Relaxed structures from a DFT study of W(NtBu)2(NMe2)2 adsorbed on β-Si3N4(0001) with 6.0 NH2 and 6.0 NH per nm²

They can include metastable forms and reference structures, such as a clean host or a free molecule. Learned potentials proposed many of the starting structures, and made any amorphous part.

A slab (C12H75N73Si45W), relaxed in r2SCAN+rVV10 with the first 60 atoms held:
206
Lattice="13.1581 0 0 -6.5791 11.3953 0 0 0 33" pbc="T T F"
H 10.907 0.976 5
H 6.859 1.361 5
H 1.971 1.461 5
H 4.328 4.775 5
H 0.28 5.159 5
H 8.55 5.26 5
H -2.251 8.573 5
H 6.859 8.957 5
H 1.971 9.058 5
H 4.546 1.866 5.36
H -0.657 2.727 5.36
H 9.268 3.005 5.359
H -2.033 5.664 5.36
H 5.922 6.525 5.36
H 2.689 6.803 5.359
H 4.546 9.463 5.36
H -0.657 10.323 5.36
H -3.89 10.602 5.359
N 8.772 0 6.197
Si 10.487 0.212 6.197
Si 7.731 1.379 6.197
Si 1.52 2.207 6.197
N -0.203 2.392 6.197
N 4.609 2.426 6.197
N 8.752 2.779 6.197
N 2.193 3.798 6.197
Si 3.908 4.011 6.197
Si 1.152 5.177 6.197
Si 8.099 6.006 6.197
N -1.97 6.225 6.197
N 6.376 6.191 6.197
N 2.173 6.577 6.197
N -4.386 7.597 6.197
Si -2.672 7.809 6.197
Si 7.731 8.975 6.197
Si 1.52 9.804 6.197
N -0.203 9.989 6.197
N 4.609 10.023 6.197
N -4.406 10.375 6.197
N 4.386 0 7.649
N 10.985 1.02 7.649
N 1.97 1.372 7.649
N 6.782 1.406 7.649
Si 5.059 1.591 7.649
Si -1.152 2.42 7.649
Si 9.251 3.586 7.649
N -2.193 3.799 7.649
N 4.406 4.818 7.649
N 0.203 5.205 7.649
N 8.549 5.171 7.649
Si -1.52 5.389 7.649
Si 5.427 6.218 7.649
Si 2.672 7.384 7.649
N 4.386 7.597 7.649
N -2.173 8.617 7.649
N 1.97 8.969 7.649
N 6.782 9.003 7.649
Si 5.059 9.188 7.649
Si -1.152 10.017 7.649
Si -3.908 11.183 7.649
N 8.772 0 9.13
Si 10.493 0.2 9.1
Si 7.738 1.39 9.101
Si 1.506 2.208 9.103
N -0.219 2.391 9.095
N 4.615 2.412 9.094
N 8.76 2.792 9.095
N 2.192 3.798 9.13
Si 3.913 3.998 9.1
Si 1.158 5.189 9.103
Si 8.086 6.007 9.102
N -1.962 6.211 9.096
N 6.361 6.191 9.094
N 2.18 6.59 9.095
N -4.387 7.598 9.132
Si -2.665 7.797 9.103
Si 7.737 8.988 9.103
Si 1.505 9.804 9.102
N -0.22 9.989 9.095
N 4.617 10.009 9.095
N -4.4 10.39 9.096
N 4.412 4.802 10.549
N 10.99 1.002 10.553
N 1.953 1.378 10.559
N 6.792 1.418 10.553
Si 5.073 1.588 10.557
Si -1.162 2.408 10.557
Si 9.246 3.601 10.557
N 0.216 5.219 10.558
N 8.534 5.176 10.556
Si -1.504 5.386 10.559
Si 5.416 6.207 10.554
Si 2.665 7.399 10.557
N 4.385 7.596 10.649
N -2.17 8.6 10.558
N 1.949 8.972 10.556
N 6.794 9.018 10.559
Si 5.074 9.182 10.557
Si -1.166 10.005 10.556
Si -3.913 11.199 10.558
N 4.384 0.001 10.65
N -2.193 3.798 10.653
N -0.155 2.422 11.942
N 4.565 2.456 11.939
N 8.748 2.724 11.937
N 6.426 6.222 11.933
N -2.016 6.252 11.941
N 2.169 6.53 11.943
N -0.164 10.012 11.94
N 4.556 10.046 11.938
N -4.406 10.325 11.942
Si 10.464 0.221 12.007
Si 7.719 1.36 12.016
Si 1.543 2.213 12.023
Si 3.9 4.031 12.013
Si 1.145 5.163 12.023
Si 8.119 6.01 12.019
Si -2.68 7.825 12.024
Si 7.723 8.961 12.022
Si 1.529 9.802 12.018
N 2.196 3.803 12.178
N -4.385 7.599 12.187
N 2.184 11.391 12.175
H 4.145 1.827 12.623
H 9.504 2.674 12.62
H -0.479 3.129 12.603
H -2.435 5.619 12.623
H 2.935 6.478 12.616
H 6.079 6.888 12.621
H 4.136 9.413 12.618
H -3.648 10.28 12.624
H -0.503 10.689 12.623
N 10.908 1.14 13.4
N 6.72 1.283 13.425
N 2.105 1.393 13.439
N 4.34 4.954 13.4
N 0.146 5.072 13.428
N 8.677 5.174 13.429
N -2.241 8.725 13.435
N 6.721 8.895 13.431
N 2.091 8.979 13.432
H 11.889 1.374 13.468
H 1.798 0.439 13.568
H 6.056 2.029 13.57
H 8.357 4.224 13.557
H 5.321 5.135 13.553
H -0.537 5.799 13.583
H 1.781 8.028 13.573
H -1.261 8.926 13.575
H 6.05 9.64 13.557
H 10.547 0.793 14.277
H 7.219 1.062 14.275
H 2.006 1.928 14.294
H 3.878 4.677 14.254
H 0.601 4.783 14.284
H 8.598 5.709 14.283
H -2.678 8.403 14.288
H 7.217 8.692 14.288
H 2.012 9.52 14.282
H -1.379 3.069 14.963
H -0.159 0.842 15.133
H 4.454 2.777 15.138
H 2.44 6.18 15.06
H 3.711 0.454 15.575
H 0.115 6.838 15.739
H 3.117 7.586 15.884
H 5.985 2.547 15.996
C -1.223 3.167 16.043
C 2.819 6.543 16.016
C 4.937 2.835 16.115
C -0.07 1.045 16.207
H -1.151 4.227 16.283
H 3.704 5.96 16.281
H 5.232 0.11 16.407
C 4.212 0.479 16.544
N -0.019 2.472 16.473
H 11.048 2.756 16.547
H 4.898 3.868 16.467
H 0.835 0.557 16.568
H 0.738 8.261 16.589
H 12.223 0.584 16.706
C 0.501 7.199 16.695
C 4.227 1.91 17.103
C 1.75 6.404 17.099
H -2.889 11.205 17.232
N 2.872 2.344 17.302
N 1.381 5.024 17.265
H -0.281 7.091 17.449
W 1.39 3.278 17.569
H 5.982 1.6 18.345
C 2.29 6.927 18.436
H 2.566 7.981 18.352
C 4.95 1.94 18.456
H 3.171 6.356 18.733
H 4.955 2.955 18.857
H 4.446 1.29 19.174
H 1.536 6.826 19.219
N 0.969 3.06 19.472
H -0.128 4.842 19.616
H 1.997 1.246 19.7
C 0.158 3.993 20.232
C 1.382 1.929 20.282
H -0.756 3.509 20.602
H 0.511 1.377 20.66
H 0.712 4.364 21.107
H 1.961 2.267 21.154

A slab (C12H75N73Si45W), relaxed in r2SCAN+rVV10 with the first 60 atoms held:
206
Lattice="13.1581 0 0 -6.5791 11.3953 0 0 0 33" pbc="T T F"
H 10.907 0.976 5
H 6.859 1.361 5
H 1.971 1.461 5
H 4.328 4.775 5
H 0.28 5.159 5
H 8.55 5.26 5
H -2.251 8.573 5
H 6.859 8.957 5
H 1.971 9.058 5
H 4.546 1.866 5.36
H -0.657 2.727 5.36
H 9.268 3.005 5.359
H -2.033 5.664 5.36
H 5.922 6.525 5.36
H 2.689 6.803 5.359
H 4.546 9.463 5.36
H -0.657 10.323 5.36
H -3.89 10.602 5.359
N 8.772 0 6.197
Si 10.487 0.212 6.197
Si 7.731 1.379 6.197
Si 1.52 2.207 6.197
N -0.203 2.392 6.197
N 4.609 2.426 6.197
N 8.752 2.779 6.197
N 2.193 3.798 6.197
Si 3.908 4.011 6.197
Si 1.152 5.177 6.197
Si 8.099 6.006 6.197
N -1.97 6.225 6.197
N 6.376 6.191 6.197
N 2.173 6.577 6.197
N -4.386 7.597 6.197
Si -2.672 7.809 6.197
Si 7.731 8.975 6.197
Si 1.52 9.804 6.197
N -0.203 9.989 6.197
N 4.609 10.023 6.197
N -4.406 10.375 6.197
N 4.386 0 7.649
N 10.985 1.02 7.649
N 1.97 1.372 7.649
N 6.782 1.406 7.649
Si 5.059 1.591 7.649
Si -1.152 2.42 7.649
Si 9.251 3.586 7.649
N -2.193 3.799 7.649
N 4.406 4.818 7.649
N 0.203 5.205 7.649
N 8.549 5.171 7.649
Si -1.52 5.389 7.649
Si 5.427 6.218 7.649
Si 2.672 7.384 7.649
N 4.386 7.597 7.649
N -2.173 8.617 7.649
N 1.97 8.969 7.649
N 6.782 9.003 7.649
Si 5.059 9.188 7.649
Si -1.152 10.017 7.649
Si -3.908 11.183 7.649
N 8.773 0 9.132
Si 10.494 0.201 9.103
Si 7.739 1.39 9.102
Si 1.506 2.208 9.101
N -0.22 2.392 9.096
N 4.616 2.413 9.093
N 8.761 2.792 9.095
N 2.192 3.799 9.129
Si 3.913 3.998 9.101
Si 1.158 5.19 9.102
Si 8.085 6.006 9.102
N -1.963 6.211 9.095
N 6.36 6.191 9.095
N 2.181 6.591 9.095
N -4.387 7.597 9.132
Si -2.666 7.797 9.101
Si 7.737 8.987 9.103
Si 1.506 9.804 9.102
N -0.219 9.988 9.095
N 4.617 10.01 9.096
N -4.4 10.389 9.095
N 4.384 -0.001 10.647
N 10.991 1.003 10.558
N 1.952 1.377 10.554
N 6.794 1.418 10.555
Si 5.074 1.585 10.553
Si -1.16 2.408 10.561
Si 9.247 3.602 10.557
N 4.412 4.8 10.553
N 0.216 5.223 10.558
N 8.532 5.175 10.557
Si -1.504 5.386 10.557
Si 5.415 6.205 10.556
Si 2.668 7.4 10.557
N 4.387 7.597 10.65
N -2.17 8.6 10.556
N 1.95 8.972 10.558
N 6.793 9.017 10.558
Si 5.074 9.184 10.558
Si -1.165 10.006 10.555
Si -3.914 11.199 10.557
N -2.191 3.798 10.653
N -0.152 2.417 11.945
N 4.566 2.45 11.933
N 8.751 2.726 11.939
N 6.42 6.213 11.939
N -2.026 6.251 11.937
N 2.182 6.524 11.942
N -0.161 10.019 11.939
N 4.558 10.049 11.94
N -4.409 10.325 11.941
Si 10.471 0.227 12.019
Si 7.72 1.365 12.019
Si 1.546 2.211 12.018
Si 3.901 4.021 12.015
Si 1.149 5.162 12.02
Si 8.114 6.007 12.02
Si -2.688 7.826 12.017
Si 7.72 8.961 12.022
Si 1.533 9.808 12.018
N 8.768 0.001 12.183
N 2.196 3.802 12.171
N 8.767 7.597 12.186
H 4.143 1.821 12.616
H 9.508 2.677 12.621
H -0.482 3.108 12.62
H -2.456 5.616 12.61
H 2.948 6.464 12.611
H 6.074 6.88 12.627
H 4.14 9.417 12.622
H -3.654 10.282 12.625
H -0.498 10.704 12.616
N 10.912 1.136 13.423
N 6.72 1.294 13.428
N 2.14 1.401 13.423
N 4.34 4.905 13.425
N 0.134 5.106 13.415
N 8.678 5.176 13.428
N -2.248 8.729 13.425
N 6.718 8.891 13.432
N 2.09 8.968 13.424
H 11.89 1.362 13.529
H -0.546 5.852 13.487
H 1.791 8.007 13.517
H -1.268 8.945 13.544
H 1.829 0.456 13.591
H 6.047 2.036 13.56
H 8.37 4.224 13.566
H 5.321 5.084 13.584
H 6.054 9.642 13.563
H 10.511 0.798 14.287
H 7.219 1.088 14.282
H 2.104 1.971 14.261
H 3.851 4.638 14.272
H 0.602 4.961 14.302
H 8.634 5.712 14.283
H -2.649 8.371 14.282
H 7.222 8.69 14.285
H 1.977 9.478 14.29
H 3.867 6.816 15.079
H 0.145 1.368 15.256
H -1.931 5.574 15.275
H -0.505 3.007 15.442
H -0.321 7.563 15.387
H 2.139 6.891 15.458
C 3.125 6.704 15.878
C -0.002 2.193 15.964
H 5.242 5.098 16.115
H 2.259 0.781 16.233
C -2.125 5.707 16.34
N 3.177 5.362 16.446
C -0.553 7.665 16.45
N 1.282 2.633 16.491
H -2.987 6.368 16.46
H 3.329 7.467 16.644
H -1.391 8.358 16.557
H -0.66 1.827 16.766
H -2.377 4.732 16.762
N 0.219 5.422 16.849
C 4.51 5.044 16.932
C 2.05 1.515 17.021
H 0.316 8.09 16.956
C -0.904 6.299 17.054
W 1.623 4.433 17.239
H 4.547 4.036 17.347
H 3.007 1.854 17.422
H 4.828 5.747 17.716
H 1.507 1.004 17.83
C -1.191 6.446 18.549
H -2.032 7.124 18.715
N 1.955 4.244 18.96
H -1.434 5.475 18.983
H -0.314 6.842 19.064
H 3.898 3.026 20.298
H 3.814 5.556 20.35
C 2.098 4.232 20.386
H 2.406 2.088 20.47
H 2.261 6.388 20.52
H 0.177 3.288 20.711
C 2.92 2.999 20.782
H 0.136 5.055 20.797
C 2.831 5.507 20.821
C 0.72 4.171 21.053
H 3.068 2.963 21.864
H 2.961 5.527 21.905
H 0.821 4.12 22.139

A slab (C12H75N73Si45W), relaxed in r2SCAN+rVV10 with the first 60 atoms held:
206
Lattice="13.1581 0 0 -6.5791 11.3953 0 0 0 33" pbc="T T F"
H 10.907 0.976 5
H 6.859 1.361 5
H 1.971 1.461 5
H 4.328 4.775 5
H 0.28 5.159 5
H 8.55 5.26 5
H -2.251 8.573 5
H 6.859 8.957 5
H 1.971 9.058 5
H 4.546 1.866 5.36
H -0.657 2.727 5.36
H 9.268 3.005 5.359
H -2.033 5.664 5.36
H 5.922 6.525 5.36
H 2.689 6.803 5.359
H 4.546 9.463 5.36
H -0.657 10.323 5.36
H -3.89 10.602 5.359
N 8.772 0 6.197
Si 10.487 0.212 6.197
Si 7.731 1.379 6.197
Si 1.52 2.207 6.197
N -0.203 2.392 6.197
N 4.609 2.426 6.197
N 8.752 2.779 6.197
N 2.193 3.798 6.197
Si 3.908 4.011 6.197
Si 1.152 5.177 6.197
Si 8.099 6.006 6.197
N -1.97 6.225 6.197
N 6.376 6.191 6.197
N 2.173 6.577 6.197
N -4.386 7.597 6.197
Si -2.672 7.809 6.197
Si 7.731 8.975 6.197
Si 1.52 9.804 6.197
N -0.203 9.989 6.197
N 4.609 10.023 6.197
N -4.406 10.375 6.197
N 4.386 0 7.649
N 10.985 1.02 7.649
N 1.97 1.372 7.649
N 6.782 1.406 7.649
Si 5.059 1.591 7.649
Si -1.152 2.42 7.649
Si 9.251 3.586 7.649
N -2.193 3.799 7.649
N 4.406 4.818 7.649
N 0.203 5.205 7.649
N 8.549 5.171 7.649
Si -1.52 5.389 7.649
Si 5.427 6.218 7.649
Si 2.672 7.384 7.649
N 4.386 7.597 7.649
N -2.173 8.617 7.649
N 1.97 8.969 7.649
N 6.782 9.003 7.649
Si 5.059 9.188 7.649
Si -1.152 10.017 7.649
Si -3.908 11.183 7.649
N 8.771 0 9.131
Si 10.492 0.2 9.102
Si 7.737 1.391 9.103
Si 1.505 2.208 9.101
N -0.22 2.391 9.095
N 4.617 2.413 9.095
N 8.759 2.792 9.095
N 2.193 3.799 9.13
Si 3.914 3.998 9.101
Si 1.159 5.189 9.1
Si 8.085 6.006 9.103
N -1.963 6.211 9.095
N 6.36 6.19 9.095
N 2.181 6.591 9.095
N -4.386 7.597 9.13
Si -2.666 7.797 9.102
Si 7.738 8.987 9.101
Si 1.506 9.805 9.102
N -0.219 9.989 9.096
N 4.616 10.01 9.095
N -4.398 10.389 9.095
N 10.987 1.002 10.557
N 1.951 1.376 10.555
N 6.795 1.42 10.559
Si 5.075 1.586 10.557
Si -1.166 2.407 10.556
Si 9.245 3.602 10.558
N 10.964 3.798 10.649
N 4.412 4.801 10.554
N 0.214 5.217 10.552
N 8.529 5.174 10.558
Si -1.505 5.385 10.556
Si 5.416 6.208 10.556
Si 2.667 7.402 10.556
N 4.386 7.598 10.649
N -2.169 8.599 10.557
N 1.952 8.975 10.558
N 6.795 9.019 10.555
Si 5.075 9.186 10.557
Si -1.163 10.004 10.558
Si -3.912 11.198 10.557
N 4.386 0 10.65
N -0.161 2.417 11.939
N 4.56 2.452 11.939
N 8.753 2.726 11.941
N -2.016 6.249 11.939
N 6.42 6.223 11.94
N 2.172 6.524 11.936
N -0.16 10.012 11.942
N 4.563 10.051 11.94
N -4.407 10.326 11.941
Si 10.475 0.227 12.022
Si 7.722 1.363 12.023
Si 1.533 2.208 12.016
Si 3.891 4.024 12.012
Si 1.144 5.161 12.012
Si 8.117 6.01 12.021
Si -2.682 7.822 12.018
Si 7.724 8.961 12.017
Si 1.535 9.805 12.022
N 8.77 0 12.187
N 2.189 3.796 12.176
N -4.386 7.599 12.173
H 4.14 1.819 12.62
H 9.512 2.678 12.621
H -0.498 3.099 12.619
H -2.438 5.619 12.621
H 2.926 6.477 12.621
H 6.095 6.928 12.604
H 4.154 9.418 12.625
H -3.652 10.283 12.625
H -0.504 10.681 12.63
N 10.913 1.131 13.429
N 6.721 1.298 13.432
N 2.094 1.383 13.428
N 4.334 4.938 13.411
N 0.145 5.082 13.418
N 8.678 5.189 13.432
N -2.252 8.71 13.44
N 6.724 8.875 13.423
N 2.096 8.972 13.431
H 5.314 5.17 13.493
H 1.779 0.434 13.57
H 11.892 1.34 13.566
H 6.054 2.045 13.562
H 8.382 4.231 13.554
H -0.521 5.826 13.564
H 1.778 8.022 13.564
H -1.272 8.899 13.595
H 6.069 9.628 13.581
H 10.475 0.819 14.284
H 7.218 1.091 14.288
H 2.019 1.925 14.278
H 3.958 4.594 14.284
H 0.644 4.863 14.268
H 8.574 5.715 14.293
H -2.697 8.356 14.277
H 7.223 8.633 14.269
H 2.023 9.507 14.285
H -2.531 4.408 14.992
H 5.619 6.829 15.09
H -4.107 9.998 15.127
H 6.51 4.529 15.177
H -1.481 6.651 15.587
H -1.159 3.542 15.693
C -2.128 3.993 15.917
H 2.52 0.124 16.018
C -4.428 10.492 16.046
H -5.52 10.512 16.072
C 6.759 4.683 16.234
C 5.858 6.916 16.156
H 10.355 3.208 16.268
H -0.072 5.825 16.278
H -2.017 9.183 16.314
H 6.065 7.963 16.376
H 7.646 4.092 16.465
N 7 6.089 16.511
C -1.073 6.204 16.496
H 4.965 6.615 16.723
H 5.92 4.301 16.834
C -1.986 5.08 16.99
C -2.344 9.725 17.203
H -1.934 10.737 17.158
N 9.869 5.606 17.296
H -0.992 6.983 17.256
N -4.413 8.435 17.336
C -3.872 9.766 17.276
W 8.514 6.698 17.605
H -0.413 4.056 18.079
H -1.939 9.219 18.082
C -1.407 4.467 18.272
H 2.674 0.135 18.546
C -4.303 10.512 18.547
H -2.049 3.661 18.63
H -5.391 10.565 18.605
H -1.328 5.222 19.056
H -3.932 9.992 19.432
N 8.097 6.479 19.509
H 7.028 8.286 19.606
H 9.104 4.663 19.786
C 7.319 7.456 20.249
C 8.511 5.376 20.354
H 6.408 7.001 20.66
H 7.639 4.854 20.771
H 7.898 7.859 21.092
H 9.112 5.738 21.2

A slab (C12H75N73Si45W), relaxed in r2SCAN+rVV10 with the first 60 atoms held:
206
Lattice="13.1581 0 0 -6.5791 11.3953 0 0 0 33" pbc="T T F"
H 10.907 0.976 5
H 6.859 1.361 5
H 1.971 1.461 5
H 4.328 4.775 5
H 0.28 5.159 5
H 8.55 5.26 5
H -2.251 8.573 5
H 6.859 8.957 5
H 1.971 9.058 5
H 4.546 1.866 5.36
H -0.657 2.727 5.36
H 9.268 3.005 5.359
H -2.033 5.664 5.36
H 5.922 6.525 5.36
H 2.689 6.803 5.359
H 4.546 9.463 5.36
H -0.657 10.323 5.36
H -3.89 10.602 5.359
N 8.772 0 6.197
Si 10.487 0.212 6.197
Si 7.731 1.379 6.197
Si 1.52 2.207 6.197
N -0.203 2.392 6.197
N 4.609 2.426 6.197
N 8.752 2.779 6.197
N 2.193 3.798 6.197
Si 3.908 4.011 6.197
Si 1.152 5.177 6.197
Si 8.099 6.006 6.197
N -1.97 6.225 6.197
N 6.376 6.191 6.197
N 2.173 6.577 6.197
N -4.386 7.597 6.197
Si -2.672 7.809 6.197
Si 7.731 8.975 6.197
Si 1.52 9.804 6.197
N -0.203 9.989 6.197
N 4.609 10.023 6.197
N -4.406 10.375 6.197
N 4.386 0 7.649
N 10.985 1.02 7.649
N 1.97 1.372 7.649
N 6.782 1.406 7.649
Si 5.059 1.591 7.649
Si -1.152 2.42 7.649
Si 9.251 3.586 7.649
N -2.193 3.799 7.649
N 4.406 4.818 7.649
N 0.203 5.205 7.649
N 8.549 5.171 7.649
Si -1.52 5.389 7.649
Si 5.427 6.218 7.649
Si 2.672 7.384 7.649
N 4.386 7.597 7.649
N -2.173 8.617 7.649
N 1.97 8.969 7.649
N 6.782 9.003 7.649
Si 5.059 9.188 7.649
Si -1.152 10.017 7.649
Si -3.908 11.183 7.649
N 8.773 -0.001 9.132
Si 10.494 0.201 9.102
Si 7.738 1.39 9.102
Si 1.506 2.208 9.101
N -0.22 2.392 9.096
N 4.616 2.413 9.093
N 8.761 2.792 9.095
N 2.192 3.799 9.129
Si 3.913 3.998 9.101
Si 1.159 5.189 9.102
Si 8.085 6.006 9.102
N -1.963 6.211 9.095
N 6.36 6.191 9.095
N 2.181 6.591 9.095
N -4.387 7.597 9.132
Si -2.666 7.797 9.102
Si 7.737 8.987 9.103
Si 1.506 9.804 9.102
N -0.219 9.988 9.095
N 4.617 10.01 9.096
N -4.399 10.388 9.095
N 10.99 1.002 10.558
N 1.952 1.376 10.553
N 6.794 1.417 10.555
Si 5.074 1.585 10.554
Si -1.16 2.407 10.561
Si 9.247 3.601 10.557
N 4.411 4.801 10.552
N 0.216 5.222 10.557
N 8.531 5.174 10.557
Si -1.504 5.386 10.557
Si 5.415 6.205 10.556
Si 2.667 7.399 10.557
N 4.386 7.597 10.65
N -2.17 8.599 10.557
N 1.95 8.972 10.558
N 6.793 9.017 10.558
Si 5.074 9.184 10.558
Si -1.165 10.005 10.556
Si -3.914 11.198 10.557
N -2.195 11.394 10.647
N -2.191 3.797 10.653
N -0.152 2.417 11.945
N 4.567 2.45 11.934
N 8.751 2.724 11.939
N -2.026 6.25 11.937
N 6.419 6.213 11.938
N 2.179 6.524 11.942
N -0.162 10.017 11.94
N 4.558 10.048 11.94
N -4.407 10.322 11.94
Si 10.471 0.226 12.018
Si 7.72 1.364 12.019
Si 1.546 2.21 12.017
Si 3.901 4.021 12.015
Si 1.148 5.161 12.02
Si 8.113 6.006 12.019
Si -2.687 7.825 12.018
Si 7.72 8.96 12.021
Si 1.533 9.806 12.019
N 8.767 0 12.184
N 2.196 3.801 12.171
N 8.768 7.596 12.186
H 4.142 1.822 12.616
H 9.508 2.676 12.621
H -0.48 3.111 12.617
H -2.455 5.615 12.611
H 2.944 6.467 12.615
H 6.073 6.879 12.628
H 4.139 9.415 12.621
H -3.651 10.277 12.622
H -0.499 10.7 12.618
N 10.913 1.135 13.421
N 6.719 1.294 13.428
N 2.14 1.397 13.419
N 4.338 4.905 13.427
N 0.133 5.099 13.415
N 8.675 5.173 13.427
N -2.247 8.725 13.428
N 6.719 8.892 13.432
N 2.09 8.969 13.427
H 11.892 1.363 13.522
H -0.547 5.843 13.499
H 1.787 8.01 13.53
H -1.266 8.938 13.549
H 1.833 0.447 13.572
H 6.046 2.035 13.558
H 8.365 4.221 13.562
H 5.319 5.082 13.586
H 6.054 9.642 13.561
H 10.518 0.794 14.287
H 7.218 1.089 14.283
H 2.085 1.956 14.264
H 3.852 4.624 14.27
H 0.588 4.923 14.302
H 8.627 5.708 14.282
H -2.653 8.37 14.283
H 7.222 8.694 14.286
H 1.988 9.485 14.29
H 3.769 6.77 15.121
H 0.149 1.199 15.248
H -1.985 5.379 15.245
H -0.533 2.824 15.451
H 2.033 6.783 15.468
H -0.46 7.426 15.478
C 3.017 6.618 15.903
C -0.007 2.018 15.962
H 5.178 5.077 16.137
H 2.29 0.658 16.187
C -2.204 5.463 16.31
N 3.101 5.267 16.444
H -3.089 6.091 16.439
N 1.275 2.484 16.473
C -0.707 7.468 16.541
H -2.432 4.464 16.688
H 3.182 7.371 16.688
H -1.569 8.127 16.671
H -0.647 1.636 16.771
C 4.438 4.976 16.941
N 0.139 5.237 16.85
C 2.077 1.382 16.983
C -1.018 6.064 17.075
H 0.142 7.896 17.077
W 1.572 4.289 17.23
H 4.5 3.957 17.326
H 3.034 1.741 17.368
H 1.561 0.854 17.799
H 4.722 5.663 17.752
C -1.337 6.127 18.569
H -2.203 6.768 18.751
H -1.557 5.127 18.948
N 1.904 4.096 18.951
H -0.484 6.523 19.122
H 4.069 3.403 20.331
H 2.885 2.089 20.403
C 2.007 4.07 20.381
H 3.294 5.811 20.445
H 0.41 2.623 20.604
H 1.571 6.181 20.605
H -0.119 4.309 20.722
C 3.12 3.089 20.77
C 2.354 5.475 20.886
C 0.676 3.611 20.986
H 3.235 3.045 21.855
H 2.456 5.48 21.974
H 0.747 3.557 22.075

The free adsorbate (C12H30N4W), relaxed in r2SCAN+rVV10:
47
C12H30N4W
W -0.616 -0.267 0.233
C 2.687 -2.436 0.769
C 2.033 -1.862 -0.493
C 1.817 -2.979 -1.521
C 2.923 -0.77 -1.091
N 0.75 -1.324 -0.137
H 2.06 -3.218 1.2
H 2.817 -1.65 1.515
H 3.665 -2.863 0.536
H 1.333 -2.581 -2.415
H 2.772 -3.424 -1.81
H 1.182 -3.761 -1.103
H 3.077 0.03 -0.366
H 2.451 -0.344 -1.977
H 3.896 -1.179 -1.374
C 1.619 2.75 -0.459
C 0.099 2.783 -0.285
C -0.273 3.725 0.867
C -0.563 3.263 -1.583
N -0.4 1.474 0.025
H 2.093 2.381 0.452
H 1.889 2.085 -1.279
H 2.005 3.749 -0.675
H -1.355 3.75 1.002
H 0.184 3.382 1.797
H 0.075 4.74 0.661
H -0.325 2.58 -2.4
H -0.212 4.263 -1.847
H -1.648 3.294 -1.466
C -3.19 0.047 -1.301
N -2.075 -0.817 -0.962
C -2.184 -2.11 -1.61
H -4.142 -0.388 -0.969
H -3.077 1.023 -0.832
H -3.254 0.191 -2.389
H -3.091 -2.639 -1.289
H -1.321 -2.728 -1.376
H -2.243 -1.992 -2.702
C -0.89 -1.814 2.805
N -1.074 -0.547 2.123
C -1.632 0.46 3.005
H -0.439 -2.547 2.139
H -1.85 -2.213 3.16
H -0.238 -1.693 3.681
H -1.725 1.412 2.488
H -0.989 0.602 3.886
H -2.624 0.161 3.369
